Relaxed structures from a DFT study of the Al vacancy at the 1/2⟨110⟩ 60° dislocation in Al (Fm-3m)

They can include metastable forms and reference structures, such as a clean host or a free molecule. Learned potentials proposed many of the starting structures, and made any amorphous part.

The defect in the dipole's cell (Al629), relaxed in PBEsol with the first 423 atoms held:
629
Lattice="43.3893 0 -0.7098 1.2841 27.7781 0.7352 0 0 8.5178" pbc="T T T"
Al 20.826 1.059 -0.305
Al 42.283 10.453 -0.291
Al 27.617 3.15 -0.191
Al 22.583 3.271 -0.233
Al 24.313 5.518 -0.17
Al 40.767 8.048 -0.192
Al 32.639 3.179 -0.118
Al 37.671 3.33 -0.068
Al 29.294 5.449 -0.14
Al 34.268 5.519 -0.109
Al 39.254 5.678 -0.104
Al 26.018 7.792 -0.125
Al 30.944 7.769 -0.119
Al 21.109 7.94 -0.125
Al 35.867 7.873 -0.133
Al 22.811 10.21 -0.08
Al 41.154 1.187 -0.003
Al 42.734 3.523 -0.03
Al 2.209 8.272 0.344
Al 3.698 10.674 0.251
Al 0.896 5.864 0.652
Al 2.873 1.386 0.794
Al 4.491 3.717 0.83
Al 44.328 24.488 0.819
Al 40.845 26.63 0.753
Al 42.745 22.14 0.854
Al 8.019 1.49 0.991
Al 42.991 15.171 1.014
Al 23.372 0.953 1.127
Al 18.273 1.177 1.109
Al 13.153 1.408 1.09
Al 9.747 3.768 1.118
Al 6.125 5.994 1.135
Al 41.42 12.756 1.096
Al 25.104 3.194 1.203
Al 20.053 3.373 1.179
Al 14.944 3.61 1.175
Al 21.814 5.596 1.242
Al 43.195 8.152 1.166
Al 39.868 10.345 1.187
Al 30.129 3.143 1.265
Al 35.153 3.246 1.332
Al 26.805 5.466 1.262
Al 31.78 5.468 1.298
Al 36.758 5.592 1.316
Al 16.768 5.804 1.251
Al 41.759 5.77 1.322
Al 11.492 6.012 1.274
Al 28.48 7.762 1.299
Al 33.406 7.808 1.298
Al 23.559 7.853 1.292
Al 18.676 8.045 1.302
Al 38.322 7.954 1.264
Al 13.914 8.303 1.338
Al 38.609 1.086 1.392
Al 40.196 3.424 1.367
Al 9.278 8.399 1.398
Al 20.391 10.314 1.353
Al 15.6 10.571 1.396
Al 22.07 12.585 1.393
Al 17.28 12.84 1.433
Al 10.841 10.766 1.463
Al 12.485 13.056 1.479
Al 18.94 15.113 1.468
Al 14.131 15.335 1.505
Al 9.285 15.421 1.545
Al 15.8 17.611 1.541
Al 2.543 26.828 1.519
Al 4.59 8.361 1.597
Al 6.091 10.733 1.584
Al 7.673 13.087 1.55
Al 4.438 15.35 1.617
Al 1.169 17.57 1.647
Al 6.042 17.709 1.586
Al 10.927 17.733 1.557
Al 2.744 19.945 1.594
Al 17.502 19.881 1.586
Al 12.593 20.028 1.586
Al 7.667 20.05 1.58
Al 19.306 22.127 1.638
Al 4.342 22.299 1.57
Al 14.298 22.302 1.631
Al 9.317 22.37 1.6
Al 5.97 24.639 1.578
Al 7.621 26.969 1.622
Al 2.851 12.971 1.67
Al 21.102 24.333 1.704
Al 16.026 24.549 1.694
Al 10.992 24.67 1.651
Al 12.698 26.944 1.728
Al 1.298 10.569 1.763
Al 17.784 26.762 1.766
Al 1.9 3.621 2.147
Al 0.314 1.288 2.159
Al 3.465 5.945 2.217
Al 43.389 26.731 2.198
Al 5.437 1.463 2.298
Al 43.678 19.864 2.326
Al 7.12 3.751 2.441
Al 43.83 12.869 2.449
Al 20.826 1.059 2.534
Al 15.714 1.298 2.523
Al 10.59 1.477 2.476
Al 42.283 10.453 2.548
Al 27.617 3.15 2.649
Al 22.583 3.271 2.606
Al 17.508 3.488 2.596
Al 12.357 3.721 2.583
Al 40.767 8.048 2.648
Al 32.639 3.179 2.722
Al 29.294 5.449 2.7
Al 24.312 5.518 2.669
Al 34.268 5.519 2.73
Al 19.304 5.694 2.663
Al 39.254 5.678 2.736
Al 14.176 5.92 2.684
Al 8.78 6.023 2.666
Al 26.018 7.792 2.714
Al 30.943 7.769 2.72
Al 21.109 7.94 2.714
Al 35.867 7.873 2.706
Al 16.274 8.166 2.736
Al 41.154 1.187 2.837
Al 37.671 3.33 2.771
Al 42.734 3.523 2.809
Al 11.592 8.408 2.785
Al 22.811 10.21 2.76
Al 17.988 10.436 2.791
Al 13.221 10.698 2.846
Al 19.672 12.708 2.832
Al 6.946 8.365 2.88
Al 8.466 10.761 2.934
Al 14.886 12.964 2.875
Al 10.078 13.096 2.929
Al 16.541 15.235 2.907
Al 11.711 15.399 2.942
Al 18.22 17.507 2.947
Al 5.264 13.044 3.023
Al 6.861 15.402 2.995
Al 3.602 17.651 3.031
Al 8.484 17.739 2.988
Al 13.367 17.689 2.969
Al 19.935 19.776 2.998
Al 5.204 20.01 3.003
Al 15.051 19.967 3.008
Al 10.131 20.057 3.002
Al 1.852 22.226 2.984
Al 6.83 22.35 3.002
Al 11.806 22.353 3.037
Al 3.457 24.572 2.968
Al 8.481 24.676 3.034
Al 5.082 26.911 2.983
Al 3.698 10.674 3.091
Al 2.017 15.271 3.087
Al 16.796 22.224 3.058
Al 18.557 24.448 3.121
Al 13.506 24.626 3.097
Al 10.161 26.978 3.105
Al 2.209 8.272 3.184
Al 20.337 26.644 3.191
Al 15.237 26.868 3.173
Al 0.896 5.864 3.491
Al 2.873 1.386 3.633
Al 40.845 26.63 3.592
Al 4.491 3.717 3.669
Al 42.745 22.14 3.694
Al 44.328 24.488 3.658
Al 8.019 1.49 3.83
Al 18.273 1.177 3.948
Al 13.153 1.408 3.929
Al 41.42 12.756 3.935
Al 42.991 15.171 3.853
Al 23.372 0.953 3.966
Al 25.104 3.194 4.042
Al 20.053 3.373 4.018
Al 14.944 3.61 4.014
Al 9.747 3.768 3.958
Al 6.125 5.994 3.974
Al 43.195 8.152 4.005
Al 39.868 10.345 4.027
Al 30.129 3.143 4.105
Al 26.805 5.466 4.102
Al 31.78 5.468 4.137
Al 21.814 5.596 4.082
Al 16.768 5.804 4.09
Al 11.492 6.012 4.114
Al 28.48 7.762 4.138
Al 33.406 7.808 4.137
Al 23.559 7.853 4.131
Al 18.676 8.045 4.142
Al 38.322 7.954 4.104
Al 38.609 1.086 4.231
Al 35.153 3.246 4.171
Al 40.196 3.424 4.206
Al 36.758 5.592 4.155
Al 41.759 5.77 4.161
Al 13.914 8.303 4.177
Al 9.278 8.399 4.238
Al 20.391 10.314 4.192
Al 15.6 10.571 4.235
Al 22.07 12.585 4.233
Al 10.841 10.766 4.302
Al 17.28 12.84 4.272
Al 12.485 13.056 4.318
Al 18.94 15.113 4.308
Al 14.131 15.335 4.344
Al 4.59 8.361 4.436
Al 6.091 10.733 4.423
Al 7.673 13.087 4.389
Al 9.285 15.421 4.384
Al 15.8 17.611 4.38
Al 6.042 17.709 4.425
Al 10.927 17.733 4.397
Al 2.744 19.945 4.433
Al 17.502 19.881 4.426
Al 12.593 20.028 4.425
Al 7.667 20.05 4.419
Al 4.342 22.299 4.409
Al 9.317 22.37 4.44
Al 5.97 24.639 4.417
Al 2.543 26.828 4.358
Al 2.851 12.971 4.509
Al 4.438 15.35 4.456
Al 1.169 17.57 4.487
Al 19.306 22.127 4.477
Al 14.298 22.302 4.47
Al 21.102 24.333 4.543
Al 16.026 24.549 4.533
Al 10.992 24.67 4.49
Al 7.621 26.969 4.461
Al 1.298 10.569 4.602
Al 17.784 26.762 4.605
Al 12.698 26.944 4.567
Al 0.314 1.288 4.998
Al 1.9 3.621 4.986
Al 43.389 26.731 5.037
Al 5.437 1.463 5.137
Al 3.465 5.945 5.056
Al 43.678 19.864 5.165
Al 10.59 1.477 5.316
Al 7.12 3.751 5.281
Al 43.83 12.869 5.289
Al 20.826 1.059 5.374
Al 15.714 1.298 5.362
Al 22.583 3.271 5.445
Al 17.508 3.488 5.436
Al 12.357 3.721 5.422
Al 42.283 10.453 5.387
Al 27.617 3.15 5.488
Al 29.294 5.449 5.539
Al 24.312 5.518 5.508
Al 19.304 5.694 5.502
Al 14.176 5.92 5.523
Al 8.78 6.023 5.506
Al 35.867 7.873 5.545
Al 40.767 8.048 5.487
Al 32.639 3.179 5.561
Al 37.671 3.33 5.61
Al 42.734 3.523 5.648
Al 34.268 5.519 5.57
Al 39.254 5.678 5.575
Al 26.018 7.792 5.553
Al 30.944 7.769 5.56
Al 21.109 7.94 5.553
Al 16.274 8.166 5.576
Al 11.592 8.408 5.624
Al 22.811 10.21 5.599
Al 17.988 10.436 5.63
Al 41.154 1.187 5.676
Al 6.946 8.365 5.72
Al 13.221 10.698 5.685
Al 19.672 12.708 5.671
Al 14.886 12.964 5.714
Al 16.541 15.235 5.746
Al 8.466 10.761 5.773
Al 10.078 13.096 5.768
Al 6.861 15.402 5.835
Al 11.711 15.399 5.781
Al 18.22 17.507 5.787
Al 8.484 17.739 5.827
Al 13.367 17.689 5.809
Al 19.935 19.776 5.837
Al 5.204 20.01 5.842
Al 15.051 19.967 5.847
Al 10.131 20.057 5.841
Al 1.852 22.226 5.823
Al 6.83 22.35 5.841
Al 3.457 24.572 5.807
Al 5.082 26.911 5.823
Al 3.698 10.674 5.93
Al 5.264 13.044 5.863
Al 2.017 15.271 5.926
Al 3.602 17.651 5.871
Al 16.796 22.224 5.897
Al 11.806 22.353 5.877
Al 13.506 24.626 5.936
Al 8.481 24.676 5.873
Al 10.161 26.978 5.945
Al 2.209 8.272 6.023
Al 18.557 24.448 5.96
Al 20.337 26.644 6.031
Al 15.237 26.868 6.012
Al 0.896 5.864 6.33
Al 40.845 26.63 6.432
Al 2.873 1.386 6.472
Al 4.491 3.717 6.508
Al 42.745 22.14 6.533
Al 44.328 24.488 6.497
Al 8.019 1.49 6.669
Al 42.991 15.171 6.692
Al 23.372 0.953 6.806
Al 18.273 1.177 6.787
Al 13.153 1.408 6.769
Al 9.747 3.768 6.797
Al 6.125 5.994 6.814
Al 43.195 8.152 6.845
Al 41.42 12.756 6.775
Al 30.129 3.143 6.944
Al 25.104 3.194 6.882
Al 20.053 3.373 6.858
Al 14.944 3.61 6.853
Al 26.805 5.466 6.941
Al 21.814 5.596 6.921
Al 16.768 5.804 6.929
Al 38.322 7.954 6.943
Al 39.868 10.345 6.866
Al 35.153 3.246 7.01
Al 40.196 3.424 7.046
Al 31.78 5.468 6.976
Al 36.758 5.592 6.995
Al 41.759 5.77 7
Al 11.493 6.012 6.953
Al 28.48 7.762 6.977
Al 33.406 7.808 6.976
Al 23.559 7.853 6.971
Al 18.676 8.045 6.981
Al 13.914 8.303 7.016
Al 20.391 10.314 7.032
Al 38.609 1.086 7.071
Al 9.278 8.399 7.077
Al 15.6 10.571 7.074
Al 10.841 10.766 7.142
Al 22.07 12.585 7.072
Al 17.28 12.84 7.112
Al 18.94 15.113 7.147
Al 7.673 13.087 7.228
Al 12.485 13.056 7.157
Al 14.131 15.335 7.183
Al 9.285 15.421 7.223
Al 15.8 17.611 7.219
Al 10.927 17.733 7.236
Al 4.342 22.299 7.248
Al 2.543 26.828 7.197
Al 4.59 8.361 7.275
Al 6.091 10.733 7.262
Al 2.851 12.971 7.348
Al 4.438 15.35 7.295
Al 1.169 17.57 7.326
Al 6.042 17.709 7.265
Al 2.744 19.945 7.273
Al 17.502 19.881 7.265
Al 12.593 20.028 7.264
Al 7.667 20.05 7.258
Al 19.306 22.127 7.316
Al 14.298 22.302 7.31
Al 9.317 22.37 7.279
Al 5.97 24.639 7.256
Al 10.992 24.67 7.33
Al 7.621 26.969 7.301
Al 1.298 10.569 7.442
Al 21.102 24.333 7.382
Al 16.026 24.549 7.372
Al 17.784 26.762 7.445
Al 12.698 26.944 7.406
Al 0.314 1.288 7.838
Al 1.9 3.621 7.826
Al 3.465 5.945 7.895
Al 43.389 26.731 7.876
Al 5.437 1.463 7.977
Al 43.678 19.864 8.005
Al 7.12 3.751 8.12
Al 43.83 12.869 8.128
Al 15.714 1.298 8.202
Al 10.59 1.477 8.155
Al 17.508 3.488 8.275
Al 12.357 3.721 8.262
Al 19.304 5.694 8.341
Al 8.78 6.023 8.345
Al 14.176 5.92 8.362
Al 16.274 8.166 8.415
Al 11.592 8.408 8.464
Al 17.988 10.436 8.47
Al 13.221 10.698 8.524
Al 19.672 12.708 8.511
Al 6.946 8.365 8.559
Al 8.466 10.761 8.613
Al 14.886 12.964 8.553
Al 10.078 13.096 8.607
Al 16.541 15.235 8.586
Al 11.711 15.399 8.621
Al 18.22 17.507 8.626
Al 13.367 17.689 8.648
Al 3.457 24.572 8.647
Al 5.264 13.044 8.702
Al 6.861 15.402 8.674
Al 3.602 17.651 8.71
Al 8.484 17.739 8.667
Al 19.935 19.776 8.677
Al 5.204 20.01 8.681
Al 15.051 19.967 8.687
Al 10.131 20.057 8.68
Al 1.852 22.226 8.663
Al 16.796 22.224 8.737
Al 6.83 22.35 8.681
Al 11.806 22.353 8.716
Al 8.481 24.676 8.713
Al 5.082 26.911 8.662
Al 2.017 15.271 8.766
Al 18.557 24.448 8.8
Al 13.506 24.626 8.776
Al 10.161 26.978 8.784
Al 20.337 26.644 8.87
Al 15.237 26.868 8.852
Al 25.917 0.872 -0.259
Al 39.011 12.652 -0.268
Al 37.443 10.251 -0.19
Al 34.175 12.471 -0.168
Al 30.988 0.844 -0.148
Al 36.065 0.991 -0.054
Al 27.683 10.086 -0.098
Al 32.572 10.108 -0.13
Al 29.326 12.395 -0.09
Al 30.941 14.725 -0.101
Al 24.48 12.487 -0.045
Al 26.129 14.766 -0.022
Al 24.723 19.527 0.128
Al 27.089 21.809 0.2
Al 23.664 24.213 0.29
Al 28.859 24.037 0.369
Al 25.46 26.413 0.378
Al 32.494 21.839 0.457
Al 30.597 26.311 0.507
Al 34.128 24.099 0.668
Al 35.735 26.433 0.683
Al 37.717 21.952 0.828
Al 39.265 24.295 0.785
Al 41.223 19.772 0.932
Al 39.706 17.374 1.024
Al 36.298 19.577 1.013
Al 38.169 14.961 1.123
Al 28.455 0.831 1.212
Al 36.595 12.552 1.202
Al 33.348 14.781 1.25
Al 34.894 17.165 1.157
Al 33.524 0.905 1.326
Al 25.243 10.131 1.332
Al 30.128 10.078 1.309
Al 35.011 10.17 1.264
Al 31.753 12.414 1.295
Al 26.9 12.419 1.355
Al 28.535 14.717 1.366
Al 23.729 14.863 1.425
Al 30.146 17.044 1.357
Al 31.656 19.426 1.394
Al 25.403 17.133 1.455
Al 20.628 17.388 1.51
Al 27.065 19.412 1.507
Al 22.354 19.658 1.569
Al 24.422 21.904 1.623
Al 29.822 21.771 1.662
Al 26.25 24.1 1.731
Al 28.028 26.334 1.844
Al 22.895 26.524 1.78
Al 31.494 24.044 1.937
Al 33.169 26.348 2.029
Al 38.298 26.532 2.148
Al 35.167 21.883 2.155
Al 36.719 24.204 2.169
Al 41.803 24.393 2.224
Al 40.241 22.048 2.27
Al 42.127 17.477 2.396
Al 38.764 19.677 2.38
Al 40.579 15.066 2.485
Al 37.296 17.27 2.499
Al 25.918 0.872 2.581
Al 37.444 10.25 2.649
Al 39.009 12.653 2.569
Al 35.758 14.856 2.601
Al 34.013 19.451 2.611
Al 30.987 0.843 2.692
Al 27.684 10.086 2.743
Al 32.571 10.109 2.71
Al 34.175 12.474 2.671
Al 30.94 14.719 2.738
Al 32.519 17.069 2.694
Al 36.067 0.991 2.786
Al 29.325 12.392 2.75
Al 24.48 12.488 2.795
Al 26.128 14.768 2.819
Al 27.778 17.053 2.838
Al 21.335 14.985 2.868
Al 23.022 17.26 2.907
Al 29.35 19.404 2.913
Al 24.738 19.529 2.974
Al 27.091 21.798 3.041
Al 21.841 22.017 3.052
Al 23.663 24.214 3.131
Al 28.863 24.027 3.208
Al 25.459 26.414 3.218
Al 32.543 21.818 3.285
Al 30.601 26.3 3.357
Al 34.138 24.108 3.511
Al 35.737 26.434 3.524
Al 39.265 24.297 3.626
Al 37.715 21.96 3.669
Al 41.217 19.772 3.766
Al 39.706 17.375 3.863
Al 36.381 19.563 3.892
Al 28.453 0.833 4.05
Al 36.595 12.554 4.041
Al 38.167 14.961 3.961
Al 34.914 17.136 4.01
Al 35.01 10.169 4.103
Al 31.753 12.412 4.136
Al 33.349 14.776 4.101
Al 33.525 0.903 4.167
Al 25.242 10.132 4.17
Al 30.128 10.078 4.15
Al 26.901 12.421 4.195
Al 28.535 14.72 4.203
Al 30.15 17.05 4.202
Al 31.68 19.424 4.225
Al 23.731 14.864 4.265
Al 25.406 17.137 4.297
Al 20.627 17.387 4.349
Al 27.089 19.422 4.396
Al 22.351 19.657 4.403
Al 29.856 21.769 4.509
Al 24.423 21.907 4.465
Al 26.251 24.1 4.568
Al 22.895 26.525 4.619
Al 28.027 26.333 4.681
Al 31.534 24.008 4.793
Al 33.172 26.345 4.873
Al 35.149 21.863 4.998
Al 36.701 24.196 5.015
Al 38.292 26.529 4.988
Al 40.242 22.049 5.108
Al 41.804 24.394 5.063
Al 42.127 17.476 5.235
Al 38.788 19.673 5.234
Al 40.579 15.066 5.324
Al 37.304 17.261 5.349
Al 25.916 0.873 5.419
Al 39.01 12.652 5.41
Al 35.763 14.852 5.449
Al 34.007 19.42 5.44
Al 30.989 0.846 5.532
Al 32.572 10.107 5.549
Al 37.444 10.251 5.489
Al 34.175 12.47 5.511
Al 36.059 0.985 5.624
Al 27.685 10.086 5.581
Al 29.327 12.396 5.59
Al 24.48 12.488 5.633
Al 30.941 14.724 5.577
Al 32.505 17.099 5.551
Al 26.132 14.77 5.659
Al 21.334 14.984 5.707
Al 27.788 17.057 5.678
Al 23.019 17.258 5.745
Al 29.475 19.416 5.815
Al 24.722 19.528 5.806
Al 27.113 21.818 5.883
Al 21.839 22.017 5.891
Al 28.88 24.036 6.041
Al 23.664 24.215 5.969
Al 25.461 26.413 6.057
Al 32.434 21.598 6.172
Al 30.6 26.312 6.185
Al 34.066 24.037 6.349
Al 35.717 26.414 6.362
Al 37.723 21.96 6.504
Al 39.267 24.298 6.465
Al 41.224 19.771 6.61
Al 39.71 17.372 6.704
Al 36.366 19.567 6.732
Al 38.167 14.961 6.804
Al 28.454 0.834 6.89
Al 35.01 10.168 6.943
Al 36.597 12.55 6.881
Al 33.351 14.777 6.938
Al 34.895 17.162 6.856
Al 33.523 0.903 7.005
Al 25.243 10.133 7.009
Al 30.127 10.078 6.987
Al 26.901 12.423 7.034
Al 31.753 12.411 6.974
Al 28.541 14.725 7.043
Al 30.167 17.067 7.037
Al 23.728 14.86 7.103
Al 25.397 17.128 7.133
Al 20.628 17.387 7.189
Al 27.052 19.415 7.194
Al 22.35 19.657 7.245
Al 24.425 21.906 7.301
Al 29.812 21.784 7.356
Al 26.254 24.103 7.406
Al 28.028 26.335 7.52
Al 22.896 26.524 7.458
Al 31.49 24.033 7.603
Al 33.169 26.342 7.706
Al 35.167 21.862 7.842
Al 36.708 24.198 7.846
Al 38.294 26.53 7.825
Al 40.243 22.048 7.949
Al 41.803 24.394 7.902
Al 42.128 17.476 8.075
Al 38.78 19.674 8.072
Al 40.579 15.065 8.164
Al 37.297 17.267 8.186
Al 33.805 19.504 8.187
Al 35.763 14.855 8.286
Al 32.495 17.115 8.36
Al 21.335 14.985 8.546
Al 27.776 17.047 8.51
Al 29.392 19.384 8.548
Al 23.021 17.258 8.586
Al 21.84 22.017 8.73
